Relaxed surfaces of W3Ta6N36Si18Cs (P-6m2)

Miller indices refer to the conventional cell with roughly a = 8.8 Å, c = 12.5 Å. A slab's termination, or an adsorbate's site, needn't be the most stable one. Unless it was free, the lattice is the bulk crystal's, which may come from another functional.

A (0001) slab with O added as an adsorbate (2 Cs, 72 N, 1 O, 36 Si, 12 Ta and 6 W atoms), relaxed in RPBE with the first 73 atoms held:
129
Lattice="8.8885 0 0 0 15.3954 0 0 0 29.8392" pbc="T T F"
Cs 0 15.388 7.322
N 1.474 0.849 10.13
N 7.415 0.849 10.13
N 4.444 0.853 10.134
N 0 3.409 10.134
N 2.96 3.417 10.13
N 5.929 3.417 10.13
N 1.482 5.984 10.128
N 4.444 5.983 10.126
N 7.407 5.984 10.128
N 0 8.552 10.132
N 2.961 8.556 10.129
N 5.928 8.556 10.129
N 1.482 11.125 10.136
N 4.444 11.124 10.136
N 7.407 11.125 10.136
N 0 13.695 10.132
N 2.957 13.692 10.141
N 5.932 13.692 10.141
Si 0 6.84 10.648
Si 2.964 6.843 10.643
Si 5.925 6.843 10.643
Si 4.444 9.407 10.648
Si 0 1.72 10.702
Si 2.969 1.716 10.669
Si 5.92 1.716 10.669
Si 1.482 4.279 10.657
Si 4.444 4.277 10.651
Si 7.407 4.279 10.657
Si 1.48 9.407 10.652
Si 7.409 9.407 10.652
Si 0 11.965 10.67
Si 2.965 11.972 10.666
Si 5.924 11.972 10.666
Si 1.489 14.536 10.706
Si 4.444 14.541 10.675
Si 7.4 14.536 10.706
N 0 1.682 12.427
N 2.978 1.716 12.408
N 5.911 1.716 12.408
N 4.444 4.249 12.397
N 1.459 4.282 12.401
N 7.43 4.282 12.401
N 0 6.817 12.396
N 2.981 6.852 12.391
N 5.908 6.852 12.391
N 1.46 9.424 12.4
N 4.444 9.39 12.395
N 7.429 9.424 12.4
N 0 11.96 12.411
N 2.982 11.992 12.41
N 5.907 11.992 12.41
N 4.444 14.518 12.416
N 1.458 14.554 12.43
N 7.431 14.554 12.43
W 4.444 7.698 13.643
W 0 0 13.696
Ta 2.965 0.002 13.685
Ta 5.924 0.002 13.685
Ta 1.484 2.567 13.678
W 4.444 2.566 13.67
Ta 7.405 2.567 13.678
W 0 5.132 13.662
Ta 2.963 5.129 13.655
Ta 5.926 5.129 13.655
Ta 1.48 7.699 13.654
Ta 7.409 7.699 13.654
W 0 10.264 13.669
Ta 2.961 10.265 13.661
Ta 5.928 10.265 13.661
Ta 1.481 12.827 13.684
W 4.444 12.83 13.677
Ta 7.408 12.827 13.684
N 7.482 9.445 14.759
N -0.001 1.69 14.941
N 2.988 1.726 14.934
N 5.904 1.724 14.936
N 1.458 4.291 14.921
N 4.444 4.256 14.919
N 7.424 4.298 14.926
N 0.01 6.822 14.92
N 2.983 6.854 14.909
N 5.898 6.867 14.913
N 1.467 9.408 14.926
N 4.451 9.37 14.91
N 2.983 11.97 14.938
N 5.91 11.987 14.937
N 8.887 11.954 14.941
N 1.462 14.549 14.943
N 4.442 14.511 14.937
N 7.426 14.548 14.944
Si 2.963 1.71 16.691
Si 5.924 1.711 16.691
Si 8.887 1.71 16.696
Si 1.476 4.285 16.677
Si 4.442 4.28 16.674
Si 7.406 4.288 16.681
Si 2.959 6.846 16.663
Si 5.928 6.873 16.674
Si 8.875 6.876 16.688
Si 1.447 9.401 16.69
Si 4.467 9.394 16.665
Si 5.948 11.943 16.703
Si 8.869 11.942 16.708
Si 2.963 11.961 16.692
Si 1.477 14.531 16.699
Si 4.446 14.528 16.694
Si 7.408 14.531 16.701
N 4.443 0.849 17.196
N 1.483 0.854 17.199
N 7.404 0.855 17.201
N 2.959 3.426 17.186
N 5.925 3.428 17.189
N 8.886 3.427 17.192
N 1.479 5.994 17.175
N 4.442 5.99 17.178
N 7.399 6.001 17.183
N 0.007 8.547 17.247
N 2.961 8.555 17.177
N 1.481 11.109 17.199
N 4.448 11.099 17.197
N 0 13.673 17.197
N 2.962 13.674 17.2
N 5.925 13.674 17.194
N 5.892 8.537 17.256
N 7.406 11.122 17.253
Si 7.408 9.404 17.908
O 7.325 9.367 19.484
Cs 4.977 8.653 20.562

A (0001) slab with O added as an adsorbate (2 Cs, 72 N, 1 O, 36 Si, 12 Ta and 6 W atoms), relaxed in RPBE with the first 73 atoms held:
129
Lattice="8.8885 0 0 0 15.3954 0 0 0 29.8392" pbc="T T F"
Cs 0 15.388 7.322
N 1.474 0.849 10.13
N 7.415 0.849 10.13
N 4.444 0.853 10.134
N 0 3.409 10.134
N 2.96 3.417 10.13
N 5.929 3.417 10.13
N 1.482 5.984 10.128
N 4.444 5.983 10.126
N 7.407 5.984 10.128
N 0 8.552 10.132
N 2.961 8.556 10.129
N 5.928 8.556 10.129
N 1.482 11.125 10.136
N 4.444 11.124 10.136
N 7.407 11.125 10.136
N 0 13.695 10.132
N 2.957 13.692 10.141
N 5.932 13.692 10.141
Si 0 6.84 10.648
Si 2.964 6.843 10.643
Si 5.925 6.843 10.643
Si 4.444 9.407 10.648
Si 0 1.72 10.702
Si 2.969 1.716 10.669
Si 5.92 1.716 10.669
Si 1.482 4.279 10.657
Si 4.444 4.277 10.651
Si 7.407 4.279 10.657
Si 1.48 9.407 10.652
Si 7.409 9.407 10.652
Si 0 11.965 10.67
Si 2.965 11.972 10.666
Si 5.924 11.972 10.666
Si 1.489 14.536 10.706
Si 4.444 14.541 10.675
Si 7.4 14.536 10.706
N 0 1.682 12.427
N 2.978 1.716 12.408
N 5.911 1.716 12.408
N 4.444 4.249 12.397
N 1.459 4.282 12.401
N 7.43 4.282 12.401
N 0 6.817 12.396
N 2.981 6.852 12.391
N 5.908 6.852 12.391
N 1.46 9.424 12.4
N 4.444 9.39 12.395
N 7.429 9.424 12.4
N 0 11.96 12.411
N 2.982 11.992 12.41
N 5.907 11.992 12.41
N 4.444 14.518 12.416
N 1.458 14.554 12.43
N 7.431 14.554 12.43
W 4.444 7.698 13.643
W 0 0 13.696
Ta 2.965 0.002 13.685
Ta 5.924 0.002 13.685
Ta 1.484 2.567 13.678
W 4.444 2.566 13.67
Ta 7.405 2.567 13.678
W 0 5.132 13.662
Ta 2.963 5.129 13.655
Ta 5.926 5.129 13.655
Ta 1.48 7.699 13.654
Ta 7.409 7.699 13.654
W 0 10.264 13.669
Ta 2.961 10.265 13.661
Ta 5.928 10.265 13.661
Ta 1.481 12.827 13.684
W 4.444 12.83 13.677
Ta 7.408 12.827 13.684
N 0.002 6.754 14.754
N 0 1.701 14.944
N 2.987 1.726 14.935
N 5.902 1.725 14.933
N 1.473 4.292 14.926
N 4.444 4.259 14.918
N 7.419 4.293 14.931
N 2.989 6.847 14.903
N 5.901 6.846 14.911
N 1.451 9.414 14.929
N 4.443 9.379 14.917
N 7.437 9.414 14.927
N 0 11.947 14.936
N 2.987 11.981 14.93
N 5.902 11.981 14.931
N 4.445 14.511 14.939
N 1.462 14.552 14.945
N 7.428 14.551 14.945
Si 0.001 1.722 16.698
Si 2.965 1.718 16.689
Si 5.927 1.721 16.689
Si 1.472 4.312 16.682
Si 4.448 4.282 16.672
Si 7.422 4.318 16.696
Si 2.94 6.838 16.657
Si 5.954 6.84 16.679
Si 1.454 9.381 16.696
Si 4.444 9.397 16.674
Si 7.429 9.383 16.696
Si 0 11.965 16.694
Si 2.961 11.965 16.687
Si 5.926 11.966 16.688
Si 1.481 14.541 16.7
Si 4.445 14.537 16.695
Si 7.409 14.541 16.7
N 1.484 0.862 17.203
N 4.446 0.856 17.197
N 7.406 0.862 17.201
N 0.004 3.436 17.198
N 2.962 3.432 17.192
N 5.93 3.432 17.184
N 1.511 5.984 17.243
N 4.442 5.994 17.172
N 7.394 5.994 17.243
N 2.958 8.543 17.185
N 5.928 8.549 17.181
N 1.484 11.111 17.186
N 4.443 11.107 17.189
N 7.404 11.113 17.185
N 0 13.681 17.203
N 2.962 13.68 17.199
N 5.927 13.681 17.199
N 8.885 8.567 17.257
Si 8.883 6.85 17.905
O 0.083 6.795 19.48
Cs 2.398 5.975 20.555

A (0001) slab (2 Cs, 72 N, 36 Si, 12 Ta and 6 W atoms), relaxed in RPBE with the first 73 atoms held:
128
Lattice="8.8885 0 0 0 15.3954 0 0 0 29.8392" pbc="T T F"
Cs 0 15.388 7.322
N 1.474 0.849 10.13
N 7.415 0.849 10.13
N 4.444 0.853 10.134
N 0 3.409 10.134
N 2.96 3.417 10.13
N 5.929 3.417 10.13
N 1.482 5.984 10.128
N 4.444 5.983 10.126
N 7.407 5.984 10.128
N 0 8.552 10.132
N 2.961 8.556 10.129
N 5.928 8.556 10.129
N 1.482 11.125 10.136
N 4.444 11.124 10.136
N 7.407 11.125 10.136
N 0 13.695 10.132
N 2.957 13.692 10.141
N 5.932 13.692 10.141
Si 0 6.84 10.648
Si 2.964 6.843 10.643
Si 5.925 6.843 10.643
Si 4.444 9.407 10.648
Si 0 1.72 10.702
Si 2.969 1.716 10.669
Si 5.92 1.716 10.669
Si 1.482 4.279 10.657
Si 4.444 4.277 10.651
Si 7.407 4.279 10.657
Si 1.48 9.407 10.652
Si 7.409 9.407 10.652
Si 0 11.965 10.67
Si 2.965 11.972 10.666
Si 5.924 11.972 10.666
Si 1.489 14.536 10.706
Si 4.444 14.541 10.675
Si 7.4 14.536 10.706
N 0 1.682 12.427
N 2.978 1.716 12.408
N 5.911 1.716 12.408
N 4.444 4.249 12.397
N 1.459 4.282 12.401
N 7.43 4.282 12.401
N 0 6.817 12.396
N 2.981 6.852 12.391
N 5.908 6.852 12.391
N 1.46 9.424 12.4
N 4.444 9.39 12.395
N 7.429 9.424 12.4
N 0 11.96 12.411
N 2.982 11.992 12.41
N 5.907 11.992 12.41
N 4.444 14.518 12.416
N 1.458 14.554 12.43
N 7.431 14.554 12.43
W 4.444 7.698 13.643
W 0 0 13.696
Ta 2.965 0.002 13.685
Ta 5.924 0.002 13.685
Ta 1.484 2.567 13.678
W 4.444 2.566 13.67
Ta 7.405 2.567 13.678
W 0 5.132 13.662
Ta 2.963 5.129 13.655
Ta 5.926 5.129 13.655
Ta 1.48 7.699 13.654
Ta 7.409 7.699 13.654
W 0 10.264 13.669
Ta 2.961 10.265 13.661
Ta 5.928 10.265 13.661
Ta 1.481 12.827 13.684
W 4.444 12.83 13.677
Ta 7.408 12.827 13.684
N 0 1.693 14.945
N 2.985 1.726 14.94
N 5.904 1.726 14.94
N 1.462 4.294 14.929
N 4.444 4.263 14.928
N 7.427 4.294 14.929
N 0 6.821 14.924
N 2.987 6.856 14.909
N 5.902 6.856 14.909
N 1.466 9.413 14.931
N 4.444 9.38 14.913
N 7.423 9.413 14.931
N 0 11.947 14.942
N 2.986 11.98 14.938
N 5.903 11.98 14.938
N 1.463 14.55 14.949
N 4.444 14.515 14.944
N 7.426 14.55 14.949
Si 2.956 6.839 16.632
Si 5.933 6.839 16.633
Si 4.445 9.418 16.637
Si 0 1.71 16.692
Si 2.964 1.709 16.687
Si 5.925 1.709 16.687
Si 1.48 4.275 16.673
Si 4.444 4.268 16.669
Si 7.409 4.275 16.673
Si 0 6.844 16.664
Si 1.476 9.415 16.67
Si 7.413 9.415 16.671
Si 0 11.975 16.688
Si 2.962 11.977 16.683
Si 5.927 11.977 16.683
Si 1.481 14.541 16.696
Si 4.444 14.538 16.692
Si 7.408 14.541 16.696
N 1.484 0.858 17.21
N 4.444 0.854 17.208
N 7.405 0.858 17.21
N 0 3.426 17.203
N 2.963 3.428 17.203
N 5.926 3.428 17.203
N 1.488 5.995 17.198
N 4.444 5.998 17.207
N 7.401 5.995 17.198
N 2.971 8.547 17.21
N 5.918 8.547 17.21
N 0 8.551 17.205
N 1.485 11.115 17.209
N 4.444 11.107 17.206
N 7.404 11.115 17.209
N 0 13.681 17.213
N 2.963 13.682 17.211
N 5.926 13.682 17.211
Cs 4.438 7.675 20.015
